Relaxed structures from a DFT study of Ti on In's site at the antiphase boundary on (110) in InAs (F-43m)

They can include metastable forms and reference structures, such as a clean host or a free molecule. Learned potentials proposed many of the starting structures, and made any amorphous part.

A guest at one site (As64In63Ti, charge +1), relaxed in r2SCAN:
128
Lattice="8.6396 -6.1091 0 8.6396 6.1091 0 0 0 34.6394" pbc="T T T"
As 4.329 -1.238 1.008
As 8.64 -1.241 1.011
As 12.951 -1.238 1.008
As 8.64 4.867 1.049
In 6.483 -2.771 1.06
In 10.797 -2.771 1.06
In 6.474 3.348 1.074
In 10.806 3.348 1.074
In 4.348 0.289 3.15
In 12.932 0.289 3.149
In 8.64 -5.807 3.182
As 6.466 -4.312 3.234
As 10.814 -4.312 3.233
In 8.64 0.281 3.156
As 6.499 1.834 3.257
As 10.781 1.834 3.257
As 4.341 -1.227 5.316
As 8.64 -1.233 5.322
As 12.94 -1.227 5.316
In 6.49 -2.761 5.369
In 10.791 -2.761 5.369
In 6.445 3.357 5.427
In 10.835 3.357 5.427
As 8.64 4.935 5.468
Ti 8.641 -5.746 7.383
As 6.495 -4.428 7.546
As 10.787 -4.428 7.546
As 6.477 1.719 7.542
As 10.804 1.719 7.542
In 4.357 0.092 7.601
In 8.64 0.134 7.585
In 12.924 0.092 7.601
In 8.64 4.546 9.477
As 6.501 -3.283 9.718
As 10.78 -3.282 9.719
In 4.316 -1.709 9.694
In 8.64 -1.668 9.678
In 12.965 -1.709 9.694
As 6.519 2.883 9.693
As 10.762 2.883 9.693
In 6.495 1.231 11.846
In 10.786 1.231 11.846
As 4.339 -0.3 11.922
As 8.64 -0.304 11.932
As 12.942 -0.3 11.922
In 2.15 1.186 11.87
In 15.131 1.186 11.869
As 8.64 5.772 11.852
As 6.482 -3.347 13.997
As 10.799 -3.347 13.997
As 6.474 2.774 13.995
As 10.806 2.774 13.995
In 4.329 -1.814 14.089
In 8.64 -1.822 14.096
In 12.952 -1.814 14.089
In 8.64 4.285 14.053
As 4.323 -0.286 16.233
As 8.64 -0.285 16.232
As 12.958 -0.286 16.233
In 2.159 1.235 16.171
In 6.48 1.241 16.169
In 10.8 1.241 16.169
In 15.121 1.235 16.171
As 8.64 5.816 16.204
As 6.482 -3.343 18.325
As 10.798 -3.343 18.325
As 6.48 2.769 18.324
As 10.801 2.769 18.324
In 4.323 -1.817 18.401
In 8.64 -1.816 18.402
In 12.958 -1.817 18.401
In 8.64 4.294 18.384
In 2.16 1.233 20.478
In 6.481 1.236 20.478
In 10.8 1.236 20.478
In 15.121 1.233 20.478
As 4.321 -0.289 20.561
As 8.64 -0.288 20.562
As 12.959 -0.289 20.561
As 8.64 5.817 20.552
As 6.481 -3.363 22.634
As 10.799 -3.363 22.634
As 6.48 2.749 22.634
As 10.8 2.749 22.634
In 4.322 -1.845 22.719
In 8.64 -1.846 22.72
In 12.959 -1.845 22.719
In 8.64 4.265 22.716
As 4.321 -0.197 24.852
As 8.64 -0.196 24.853
As 12.959 -0.197 24.852
In 2.16 1.379 24.897
In 6.48 1.38 24.897
In 10.8 1.38 24.897
In 15.12 1.379 24.897
As 8.64 5.912 24.854
In 6.481 -2.908 26.977
In 10.799 -2.908 26.977
As 4.321 -1.331 27.028
As 8.64 -1.331 27.028
As 12.959 -1.331 27.028
In 6.48 3.202 26.978
In 10.8 3.202 26.978
As 8.64 4.777 27.031
In 8.64 -5.793 29.165
As 6.481 -4.276 29.244
As 10.8 -4.276 29.244
In 4.322 0.319 29.156
In 8.64 0.32 29.156
In 12.958 0.319 29.156
As 6.481 1.837 29.247
As 10.799 1.837 29.247
As 4.322 -1.238 31.318
As 8.64 -1.235 31.32
As 12.958 -1.238 31.318
As 8.64 4.874 31.337
In 6.483 -2.763 31.395
In 10.798 -2.763 31.395
In 6.48 3.349 31.4
In 10.8 3.349 31.4
In 8.64 -5.819 33.501
In 4.326 0.29 33.473
In 8.64 0.291 33.478
In 12.955 0.29 33.473
As 6.478 -4.299 33.552
As 10.802 -4.299 33.552
As 6.482 1.82 33.56
As 10.799 1.82 33.56

A guest at one site (As64In63Ti, charge +1), relaxed in r2SCAN:
128
Lattice="8.6396 -6.1091 0 8.6396 6.1091 0 0 0 34.6394" pbc="T T T"
As 8.629 -1.255 1.016
As 12.972 -1.255 1.016
As 4.306 -1.218 1.018
As 8.655 4.891 1.018
In 6.455 -2.767 1.08
In 10.801 -2.76 1.084
In 6.506 3.342 1.08
In 10.801 3.345 1.068
In 8.637 -5.804 3.17
As 6.461 -4.308 3.25
In 4.324 0.305 3.17
In 8.664 0.273 3.155
In 12.936 0.274 3.155
As 6.501 1.801 3.25
As 10.8 1.821 3.247
As 10.8 -4.212 3.369
As 8.764 -1.336 5.296
As 12.838 -1.336 5.296
As 4.332 -1.218 5.318
As 8.63 4.892 5.318
In 6.485 -2.758 5.398
Ti 10.801 -2.761 5.401
In 6.477 3.351 5.398
In 10.801 3.372 5.396
As 6.475 -4.406 7.512
As 10.799 -4.283 7.461
As 6.485 1.703 7.512
As 10.8 1.718 7.513
In 8.664 -5.947 7.571
In 8.658 0.113 7.575
In 12.942 0.113 7.575
In 4.296 0.162 7.57
As 6.45 -3.257 9.681
As 10.8 -3.244 9.693
In 4.295 -1.664 9.665
In 8.621 -1.689 9.672
In 12.979 -1.689 9.672
As 10.8 2.841 9.693
As 6.51 2.852 9.682
In 8.665 4.445 9.665
In 2.16 1.203 11.843
In 6.489 1.222 11.842
In 10.8 1.204 11.846
In 15.111 1.222 11.842
As 4.328 -0.299 11.918
As 8.637 -0.31 11.919
As 12.963 -0.31 11.919
As 8.632 5.811 11.918
As 6.479 -3.34 13.993
As 10.8 -3.34 13.983
As 6.482 2.769 13.993
As 10.8 2.769 13.986
In 4.32 -1.816 14.086
In 8.639 -1.818 14.088
In 12.961 -1.818 14.089
In 8.64 4.293 14.086
As 4.32 -0.284 16.228
As 8.642 -0.285 16.229
As 12.958 -0.285 16.229
In 2.161 1.241 16.161
In 6.481 1.24 16.166
In 10.8 1.243 16.164
In 15.119 1.24 16.166
As 8.64 5.825 16.228
As 6.48 -3.339 18.322
As 10.8 -3.34 18.32
As 6.48 2.77 18.322
As 10.8 2.77 18.323
In 4.321 -1.814 18.398
In 8.641 -1.814 18.398
In 12.959 -1.814 18.398
In 8.64 4.295 18.398
In 2.161 1.238 20.475
In 6.481 1.238 20.476
In 10.8 1.238 20.476
In 15.12 1.238 20.476
As 4.321 -0.286 20.56
As 8.641 -0.287 20.561
As 12.96 -0.287 20.561
As 8.64 5.823 20.56
As 6.48 -3.359 22.634
As 10.8 -3.359 22.635
As 6.481 2.75 22.634
As 10.8 2.75 22.634
In 4.321 -1.842 22.718
In 8.641 -1.842 22.719
In 12.96 -1.842 22.719
In 8.641 4.267 22.718
As 4.321 -0.194 24.853
As 8.641 -0.195 24.854
As 12.96 -0.195 24.855
In 2.161 1.382 24.899
In 6.481 1.382 24.897
In 10.8 1.382 24.897
In 15.12 1.382 24.897
As 8.64 5.916 24.853
In 6.48 -2.905 26.978
In 10.801 -2.907 26.983
As 4.32 -1.328 27.029
As 8.641 -1.33 27.03
As 12.96 -1.33 27.03
In 6.481 3.204 26.978
In 10.801 3.204 26.977
As 8.641 4.781 27.029
In 8.641 -5.788 29.157
As 6.48 -4.272 29.247
In 4.32 0.321 29.157
In 8.641 0.32 29.158
In 12.96 0.32 29.158
As 6.482 1.837 29.247
As 10.801 1.838 29.247
As 10.801 -4.271 29.255
As 4.319 -1.232 31.323
As 8.639 -1.238 31.323
As 12.962 -1.238 31.323
As 8.642 4.877 31.323
In 6.477 -2.76 31.399
In 10.801 -2.757 31.41
In 6.485 3.349 31.399
In 10.801 3.349 31.402
In 8.636 -5.812 33.478
In 4.326 0.297 33.478
In 8.641 0.286 33.481
In 12.96 0.286 33.481
As 6.472 -4.289 33.56
As 10.801 -4.293 33.574
As 6.489 1.82 33.56
As 10.8 1.812 33.56

A guest at one site (As64In63Ti, charge +1), relaxed in r2SCAN:
128
Lattice="8.6396 -6.1091 0 8.6396 6.1091 0 0 0 34.6394" pbc="T T T"
As 4.338 -1.257 1.011
As 12.943 -1.257 1.011
As 8.641 -1.242 1.007
In 6.502 -2.791 1.067
In 10.779 -2.791 1.067
In 6.482 3.355 1.096
In 10.799 3.355 1.096
As 8.641 4.964 1.157
Ti 8.64 -5.804 3.193
As 6.581 -4.381 3.242
As 10.699 -4.381 3.242
In 4.316 0.267 3.154
In 8.64 0.279 3.155
In 12.964 0.267 3.154
As 6.473 1.809 3.243
As 10.808 1.809 3.243
As 8.641 4.934 5.178
As 4.34 -1.232 5.313
As 8.641 -1.221 5.314
As 12.941 -1.232 5.313
In 6.5 -2.76 5.397
In 10.781 -2.759 5.397
In 6.463 3.371 5.385
In 10.818 3.37 5.385
In 8.64 -5.983 7.543
As 6.474 -4.408 7.516
As 10.807 -4.408 7.516
As 6.495 1.738 7.518
As 10.786 1.737 7.518
In 4.344 0.144 7.583
In 8.64 0.141 7.59
In 12.937 0.144 7.583
In 8.64 4.417 9.648
As 6.485 -3.267 9.69
As 10.796 -3.266 9.69
In 4.335 -1.676 9.667
In 8.64 -1.684 9.666
In 12.946 -1.676 9.667
As 6.473 2.862 9.698
As 10.808 2.862 9.698
In 2.164 1.209 11.843
In 6.482 1.212 11.846
In 10.799 1.212 11.846
In 15.117 1.209 11.843
As 4.324 -0.307 11.92
As 8.64 -0.308 11.917
As 12.956 -0.307 11.92
As 8.64 5.805 11.895
As 6.482 -3.343 13.99
As 10.799 -3.343 13.99
As 6.48 2.77 13.991
As 10.8 2.77 13.991
In 4.323 -1.819 14.087
In 8.64 -1.817 14.086
In 12.958 -1.819 14.087
In 8.64 4.294 14.07
As 4.322 -0.285 16.23
As 8.64 -0.286 16.23
As 12.959 -0.285 16.23
In 2.16 1.239 16.163
In 6.482 1.241 16.164
In 10.799 1.241 16.164
In 15.121 1.239 16.163
As 8.64 5.822 16.22
As 6.481 -3.34 18.322
As 10.8 -3.34 18.322
As 6.48 2.771 18.323
As 10.801 2.771 18.323
In 4.322 -1.814 18.397
In 8.64 -1.814 18.397
In 12.959 -1.814 18.397
In 8.64 4.296 18.392
In 2.16 1.238 20.474
In 6.481 1.239 20.475
In 10.8 1.239 20.475
In 15.12 1.238 20.474
As 4.321 -0.285 20.561
As 8.64 -0.285 20.561
As 12.96 -0.285 20.561
As 8.64 5.822 20.56
As 6.481 -3.359 22.634
As 10.8 -3.359 22.634
As 6.48 2.752 22.635
As 10.8 2.752 22.635
In 4.322 -1.841 22.717
In 8.64 -1.841 22.717
In 12.959 -1.841 22.717
In 8.64 4.269 22.719
As 4.321 -0.193 24.855
As 8.64 -0.192 24.855
As 12.96 -0.193 24.855
In 2.161 1.382 24.895
In 6.48 1.384 24.896
In 10.8 1.384 24.896
In 15.12 1.382 24.896
As 8.64 5.915 24.862
In 6.482 -2.904 26.975
In 10.799 -2.904 26.975
As 4.322 -1.327 27.031
As 8.64 -1.325 27.032
As 12.959 -1.327 27.031
In 6.48 3.205 26.978
In 10.801 3.205 26.978
As 8.64 4.78 27.04
In 8.64 -5.789 29.173
As 6.48 -4.273 29.246
As 10.801 -4.273 29.245
In 4.325 0.324 29.156
In 8.64 0.325 29.158
In 12.956 0.324 29.156
As 6.482 1.845 29.253
As 10.799 1.845 29.253
As 4.33 -1.228 31.324
As 8.64 -1.236 31.321
As 12.951 -1.228 31.324
In 6.482 -2.763 31.396
In 10.799 -2.763 31.396
In 6.476 3.36 31.404
In 10.805 3.359 31.404
As 8.64 4.879 31.354
In 8.64 -5.81 33.512
In 4.347 0.291 33.487
In 8.64 0.291 33.476
In 12.934 0.291 33.487
As 6.468 -4.307 33.553
As 10.813 -4.307 33.553
As 6.498 1.839 33.569
As 10.783 1.839 33.569

A guest at one site (As64In63Ti, charge +1), relaxed in r2SCAN:
128
Lattice="8.6396 -6.1091 0 8.6396 6.1091 0 0 0 34.6394" pbc="T T T"
Ti 10.8 -2.773 1.049
As 8.752 -1.34 1.005
As 12.848 -1.34 1.005
As 4.329 -1.245 1.006
As 8.632 4.864 1.006
In 6.485 -2.792 1.078
In 6.477 3.317 1.078
In 10.8 3.332 1.079
In 8.641 -5.803 3.137
As 10.8 -4.197 3.107
In 4.32 0.306 3.137
As 6.46 -4.311 3.238
In 8.663 0.261 3.162
In 12.937 0.26 3.162
As 6.5 1.798 3.238
As 10.8 1.813 3.242
As 4.303 -1.194 5.302
As 8.628 -1.237 5.317
As 12.973 -1.237 5.317
As 8.659 4.916 5.302
In 6.452 -2.736 5.394
In 10.8 -2.734 5.392
In 6.509 3.374 5.394
In 10.8 3.375 5.404
As 6.472 -4.378 7.523
As 10.8 -4.396 7.511
As 6.489 1.731 7.523
As 10.8 1.725 7.523
In 8.63 -5.958 7.585
In 8.641 0.145 7.587
In 12.959 0.145 7.587
In 4.33 0.151 7.585
As 6.478 -3.249 9.701
As 10.8 -3.249 9.684
In 4.321 -1.672 9.667
In 8.639 -1.676 9.667
In 12.962 -1.676 9.667
As 6.483 2.86 9.701
As 10.8 2.861 9.698
In 8.64 4.437 9.667
In 2.161 1.216 11.838
In 6.482 1.214 11.846
In 10.8 1.217 11.844
In 15.118 1.214 11.846
As 4.32 -0.3 11.921
As 8.642 -0.303 11.921
As 12.959 -0.303 11.921
As 8.64 5.809 11.921
As 6.48 -3.337 13.994
As 10.8 -3.338 13.991
As 6.481 2.772 13.994
As 10.8 2.772 13.995
In 4.32 -1.813 14.086
In 8.641 -1.814 14.086
In 12.96 -1.814 14.086
In 8.641 4.296 14.086
As 4.321 -0.281 16.232
As 8.641 -0.282 16.232
As 12.96 -0.282 16.232
In 2.161 1.244 16.163
In 6.481 1.244 16.164
In 10.8 1.243 16.164
In 15.119 1.244 16.164
As 8.64 5.828 16.232
As 6.48 -3.336 18.326
As 10.8 -3.337 18.327
As 6.481 2.773 18.326
As 10.8 2.773 18.325
In 4.32 -1.811 18.396
In 8.641 -1.812 18.396
In 12.96 -1.812 18.396
In 8.641 4.299 18.396
In 2.161 1.241 20.478
In 6.481 1.24 20.474
In 10.8 1.24 20.474
In 15.119 1.24 20.474
As 4.321 -0.283 20.564
As 8.641 -0.284 20.564
As 12.96 -0.284 20.564
As 8.64 5.826 20.564
As 6.48 -3.357 22.636
As 10.8 -3.358 22.643
As 6.481 2.752 22.636
As 10.8 2.752 22.636
In 4.32 -1.84 22.715
In 8.64 -1.841 22.716
In 12.96 -1.841 22.716
In 8.641 4.269 22.715
As 4.321 -0.194 24.857
As 8.642 -0.196 24.859
As 12.959 -0.196 24.858
In 2.161 1.379 24.901
In 6.482 1.381 24.893
In 10.8 1.382 24.893
In 15.118 1.381 24.893
As 8.64 5.916 24.857
In 6.477 -2.907 26.973
In 10.8 -2.909 26.99
As 4.32 -1.326 27.034
As 8.639 -1.333 27.033
As 12.961 -1.333 27.033
In 6.484 3.202 26.973
In 10.8 3.203 26.975
As 8.641 4.783 27.033
In 8.634 -5.785 29.156
As 6.472 -4.269 29.248
In 4.327 0.325 29.156
In 8.641 0.314 29.157
In 12.959 0.314 29.157
As 6.489 1.84 29.248
As 10.8 1.832 29.247
As 10.8 -4.276 29.267
As 8.629 -1.252 31.323
As 12.971 -1.252 31.323
As 4.307 -1.222 31.327
As 8.655 4.887 31.327
In 6.459 -2.766 31.406
In 10.8 -2.757 31.414
In 6.503 3.343 31.406
In 10.8 3.342 31.397
In 8.632 -5.819 33.495
In 4.329 0.29 33.494
In 8.661 0.265 33.482
In 12.94 0.265 33.482
As 6.463 -4.311 33.559
As 6.499 1.798 33.559
As 10.8 1.812 33.558
As 10.801 -4.229 33.668
